Relaxed structures from a DFT study of AlEt3 adsorbed on bare monoclinic ZrO2(-111)

They can include metastable forms and reference structures, such as a clean host or a free molecule. Learned potentials proposed many of the starting structures, and made any amorphous part.

A slab (AlC6H15O72Zr36), relaxed in r2SCAN+rVV10 with the first 36 atoms held:
130
Lattice="11.9703 0 0 -4.9808 11.1149 0 0 0 30" pbc="T T F"
O 8.003 3.232 5
O 2.352 6.937 5
O -3.298 10.642 5
O 10.682 0.442 5.446
O 5.032 4.147 5.446
O -0.619 7.852 5.446
O 4.436 0.532 5.537
O -1.214 4.237 5.537
O 5.106 7.942 5.537
O 8.232 0.659 5.926
Zr 9.528 2.347 5.899
O 2.582 4.364 5.926
Zr 3.877 6.052 5.899
O -3.069 8.069 5.926
Zr -1.773 9.757 5.899
O 1.8 2.027 6.142
O 8.12 5.732 6.142
O 2.47 9.437 6.142
Zr 3.832 2.599 6.155
Zr -1.819 6.304 6.155
Zr 4.501 10.009 6.155
Zr 6.307 0.128 6.431
Zr 0.589 0.353 6.428
Zr 0.657 3.833 6.431
Zr 6.909 4.058 6.428
Zr 6.976 7.538 6.431
Zr 1.258 7.763 6.428
O 5.876 2.143 6.948
O 0.226 5.848 6.948
O 6.546 9.553 6.948
O -0.562 2.257 7.149
O 5.758 5.962 7.149
O 0.108 9.667 7.149
O 8.593 3.098 7.498
O 2.943 6.803 7.498
O -2.708 10.508 7.498
O 3.779 2.962 8.136
O -1.874 6.659 8.137
O 4.445 10.373 8.134
O 6.696 0.217 8.512
O 1.043 3.924 8.515
O 7.365 7.626 8.508
O 0.241 0.309 8.744
O 6.562 4.007 8.739
O 0.911 7.713 8.736
Zr 5.543 2.068 9.05
Zr -0.106 5.776 9.049
Zr 6.211 9.482 9.05
O 4.252 0.47 9.19
O -1.403 4.179 9.207
O 4.917 7.881 9.18
Zr -0.287 2.304 9.32
Zr 6.046 6.001 9.285
Zr 0.396 9.703 9.289
Zr 8.617 3.607 9.519
Zr 2.969 7.316 9.52
Zr -2.682 11.006 9.502
O 9.737 1.724 9.614
O 4.098 5.428 9.613
O -1.557 9.133 9.596
Zr 2.805 3.846 9.746
Zr 8.45 0.122 9.76
Zr -2.851 7.543 9.752
O 1.79 1.892 10.058
O 8.101 5.596 10.068
O 2.448 9.298 10.068
O 7.301 1.985 10.306
O 1.647 5.686 10.303
O -3.998 9.392 10.291
O 4.551 2.921 10.662
O -1.079 6.658 10.663
O 5.211 10.325 10.657
O -0.24 2.819 11.34
O 6.082 6.564 11.293
O 0.424 10.222 11.31
O -2.373 11.061 11.645
O 8.932 3.656 11.685
O 3.253 7.341 11.658
O 2.469 3.755 11.848
O -3.186 7.484 11.844
O 8.097 0.044 11.858
Zr 1.494 1.8 12.259
Zr 7.698 2.061 12.379
Zr 7.748 5.567 12.351
Zr 2.034 5.759 12.388
Zr 2.118 9.245 12.377
Zr -3.615 9.482 12.385
O 0.221 0.181 12.499
O 6.53 3.889 12.541
Zr 4.521 3.31 12.641
Zr -1.131 7.027 12.639
Zr 5.192 10.717 12.644
O 0.9 7.565 12.662
O 5.787 1.555 12.94
O 0.108 5.215 12.915
Zr 5.136 7.27 12.905
O 6.454 8.956 12.92
Zr -0.495 10.963 12.918
Zr -1.244 3.589 12.966
O 9.624 1.615 13.159
O 3.928 5.363 13.245
O 3.317 1.744 13.336
O -2.345 5.507 13.317
O -1.719 9.076 13.253
O 3.986 9.149 13.349
O 0.426 2.583 13.806
O 6.653 6.354 13.796
O 1.023 10.067 13.808
H 8.245 3.563 14.491
H -3.55 10.934 14.791
H 2.21 4.315 15.102
H 5.764 11.091 15.055
C 8.665 3.202 15.444
H 8.48 2.127 15.508
Al -0.114 2.308 15.486
H -1.675 4.617 15.5
C 10.156 3.533 15.583
H 7.626 9.558 15.588
C -4.163 10.637 15.658
C 11.505 0.359 15.762
H 0.959 5.213 15.957
C 1.761 4.478 16.09
H 8.052 3.704 16.198
H -3.519 10.799 16.524
H 11.04 0.155 16.735
C 1.233 3.155 16.663
H 10.384 3.378 16.654
H 2.53 4.949 16.71
H 2.078 2.468 16.8
H 0.84 3.326 17.673

A slab (AlC6H15O72Zr36), relaxed in r2SCAN+rVV10 with the first 36 atoms held:
130
Lattice="11.9703 0 0 -4.9808 11.1149 0 0 0 30" pbc="T T F"
O 8.003 3.232 5
O 2.352 6.937 5
O -3.298 10.642 5
O 10.682 0.442 5.446
O 5.032 4.147 5.446
O -0.619 7.852 5.446
O 4.436 0.532 5.537
O -1.214 4.237 5.537
O 5.106 7.942 5.537
O 8.232 0.659 5.926
Zr 9.528 2.347 5.899
O 2.582 4.364 5.926
Zr 3.877 6.052 5.899
O -3.069 8.069 5.926
Zr -1.773 9.757 5.899
O 1.8 2.027 6.142
O 8.12 5.732 6.142
O 2.47 9.437 6.142
Zr 3.832 2.599 6.155
Zr -1.819 6.304 6.155
Zr 4.501 10.009 6.155
Zr 6.307 0.128 6.431
Zr 0.589 0.353 6.428
Zr 0.657 3.833 6.431
Zr 6.909 4.058 6.428
Zr 6.976 7.538 6.431
Zr 1.258 7.763 6.428
O 5.876 2.143 6.948
O 0.226 5.848 6.948
O 6.546 9.553 6.948
O -0.562 2.257 7.149
O 5.758 5.962 7.149
O 0.108 9.667 7.149
O 8.593 3.098 7.498
O 2.943 6.803 7.498
O -2.708 10.508 7.498
O 3.778 2.959 8.137
O -1.876 6.657 8.138
O 4.445 10.37 8.134
O 6.694 0.216 8.511
O 1.043 3.924 8.515
O 7.365 7.624 8.51
O 0.241 0.307 8.745
O 6.563 4.009 8.737
O 0.91 7.711 8.736
Zr 5.542 2.068 9.048
Zr -0.107 5.776 9.05
Zr 6.211 9.481 9.053
O 4.252 0.472 9.201
O -1.401 4.179 9.208
O 4.918 7.88 9.189
Zr -0.286 2.302 9.319
Zr 6.046 6 9.285
Zr 0.395 9.701 9.289
Zr 8.619 3.608 9.517
Zr 2.968 7.315 9.52
Zr -2.683 11.003 9.503
O 9.737 1.723 9.612
O 4.094 5.429 9.604
O -1.56 9.132 9.592
Zr 2.806 3.848 9.749
Zr 8.451 0.119 9.755
Zr -2.853 7.542 9.757
O 1.792 1.891 10.059
O 8.1 5.595 10.073
O 2.447 9.297 10.064
O 7.301 1.985 10.299
O 1.646 5.685 10.305
O -3.999 9.39 10.294
O 4.566 2.94 10.667
O -1.08 6.659 10.665
O 5.21 10.326 10.658
O -0.246 2.811 11.339
O 6.072 6.536 11.301
O 0.417 10.203 11.311
O -2.379 11.058 11.649
O 8.929 3.648 11.68
O 3.249 7.34 11.658
O 2.47 3.752 11.849
O -3.192 7.484 11.848
O 8.098 0.038 11.851
Zr 1.491 1.798 12.258
Zr 7.691 2.055 12.367
Zr 7.744 5.562 12.363
Zr 2.034 5.757 12.391
Zr 2.114 9.24 12.376
Zr -3.622 9.482 12.391
O 0.208 0.185 12.489
Zr 4.521 3.303 12.648
O 6.55 3.873 12.63
Zr -1.134 7.028 12.643
Zr 5.182 10.719 12.65
O 0.899 7.56 12.669
O 5.775 1.538 12.905
O 0.108 5.214 12.922
Zr 5.132 7.267 12.908
O 6.443 8.959 12.909
Zr -0.5 10.955 12.916
Zr -1.242 3.593 12.965
O 9.578 1.622 13.206
O 3.929 5.364 13.244
O 3.316 1.745 13.338
O -2.345 5.5 13.308
O -1.722 9.069 13.253
O 3.982 9.148 13.351
O 0.432 2.592 13.802
O 6.658 6.372 13.8
O 1.02 10.065 13.808
H -3.47 10.999 14.724
H 9.287 3.572 14.869
H 5.828 11.113 15.027
H 2.376 4.119 15.07
H -4.261 9.573 15.441
Al -0.082 2.329 15.496
C 10.142 3.482 15.562
C -4.083 10.648 15.571
C 11.585 0.359 15.73
H -1.232 5.581 15.701
H 1.22 5.17 15.88
C 1.946 4.367 16.047
H 9.72 2.724 16.246
C -1.69 4.808 16.322
H -3.435 10.759 16.443
H 11.141 0.12 16.704
C 1.29 3.131 16.675
H 2.757 4.789 16.651
H 9.316 5.198 16.658
H 2.065 2.374 16.855
H -1.052 4.69 17.199
H 0.904 3.381 17.67

A slab (AlC6H15O72Zr36), relaxed in r2SCAN+rVV10 with the first 36 atoms held:
130
Lattice="11.9703 0 0 -4.9808 11.1149 0 0 0 30" pbc="T T F"
O 8.003 3.232 5
O 2.352 6.937 5
O -3.298 10.642 5
O 10.682 0.442 5.446
O 5.032 4.147 5.446
O -0.619 7.852 5.446
O 4.436 0.532 5.537
O -1.214 4.237 5.537
O 5.106 7.942 5.537
O 8.232 0.659 5.926
Zr 9.528 2.347 5.899
O 2.582 4.364 5.926
Zr 3.877 6.052 5.899
O -3.069 8.069 5.926
Zr -1.773 9.757 5.899
O 1.8 2.027 6.142
O 8.12 5.732 6.142
O 2.47 9.437 6.142
Zr 3.832 2.599 6.155
Zr -1.819 6.304 6.155
Zr 4.501 10.009 6.155
Zr 6.307 0.128 6.431
Zr 0.589 0.353 6.428
Zr 0.657 3.833 6.431
Zr 6.909 4.058 6.428
Zr 6.976 7.538 6.431
Zr 1.258 7.763 6.428
O 5.876 2.143 6.948
O 0.226 5.848 6.948
O 6.546 9.553 6.948
O -0.562 2.257 7.149
O 5.758 5.962 7.149
O 0.108 9.667 7.149
O 8.593 3.098 7.498
O 2.943 6.803 7.498
O -2.708 10.508 7.498
O 3.778 2.958 8.137
O -1.877 6.655 8.138
O 4.445 10.368 8.133
O 6.693 0.216 8.512
O 1.043 3.923 8.515
O 7.365 7.624 8.51
O 0.241 0.307 8.744
O 6.564 4.008 8.737
O 0.909 7.711 8.735
Zr 5.542 2.068 9.048
Zr -0.107 5.776 9.049
Zr 6.211 9.481 9.052
O 4.252 0.472 9.203
O -1.401 4.178 9.211
O 4.92 7.879 9.191
Zr -0.287 2.301 9.319
Zr 6.046 6 9.286
Zr 0.395 9.7 9.289
Zr 8.619 3.608 9.517
Zr 2.968 7.314 9.52
Zr -2.683 11.003 9.504
O 9.736 1.722 9.611
O 4.095 5.428 9.602
O -1.561 9.133 9.59
Zr 2.806 3.848 9.748
Zr 8.45 0.118 9.754
Zr -2.853 7.542 9.757
O 1.791 1.891 10.059
O 8.1 5.594 10.075
O 2.447 9.295 10.064
O 7.301 1.986 10.299
O 1.647 5.685 10.304
O -4 9.391 10.294
O 4.568 2.941 10.666
O -1.08 6.662 10.663
O 5.209 10.326 10.655
O -0.251 2.801 11.342
O 6.07 6.529 11.303
O 0.416 10.199 11.312
O 8.93 3.649 11.684
O 3.249 7.337 11.658
O -2.38 11.059 11.651
O 8.095 0.035 11.849
O 2.47 3.751 11.847
O -3.193 7.484 11.848
Zr 1.489 1.799 12.26
Zr 7.69 2.053 12.367
Zr 7.746 5.562 12.366
Zr 2.033 5.755 12.392
Zr 2.113 9.238 12.377
Zr -3.622 9.483 12.393
O 0.206 0.186 12.486
Zr 4.522 3.302 12.648
O 6.551 3.872 12.634
Zr -1.133 7.027 12.641
Zr 5.181 10.716 12.646
O 0.901 7.557 12.676
O 5.775 1.537 12.904
O 0.104 5.209 12.902
Zr 5.132 7.266 12.909
O 6.442 8.956 12.905
Zr -0.5 10.953 12.917
Zr -1.243 3.587 12.967
O 9.576 1.614 13.202
O 3.317 1.746 13.338
O 3.924 5.359 13.251
O -2.342 5.507 13.318
O -1.719 9.069 13.251
O 3.981 9.146 13.351
O 0.439 2.602 13.808
O 6.657 6.371 13.802
O 1.022 10.066 13.808
H -3.413 11.047 14.668
H 9.301 3.687 14.834
H 5.885 11.069 15.014
H 2.275 4.283 15.191
H -4.158 9.585 15.367
Al -0.104 2.319 15.492
C 10.102 3.431 15.547
C -4.006 10.663 15.513
C 11.643 0.334 15.707
H 0.921 5.219 15.82
H -1.608 4.405 15.981
C 1.713 4.516 16.104
H 9.024 1.637 16.199
H -3.35 10.77 16.38
C 9.38 2.581 16.619
H 11.228 0.07 16.687
C 1.137 3.237 16.728
H 2.398 5.056 16.766
H 1.964 2.571 17.005
H 8.522 3.109 17.042
H 10.04 2.331 17.455
H 0.642 3.486 17.675
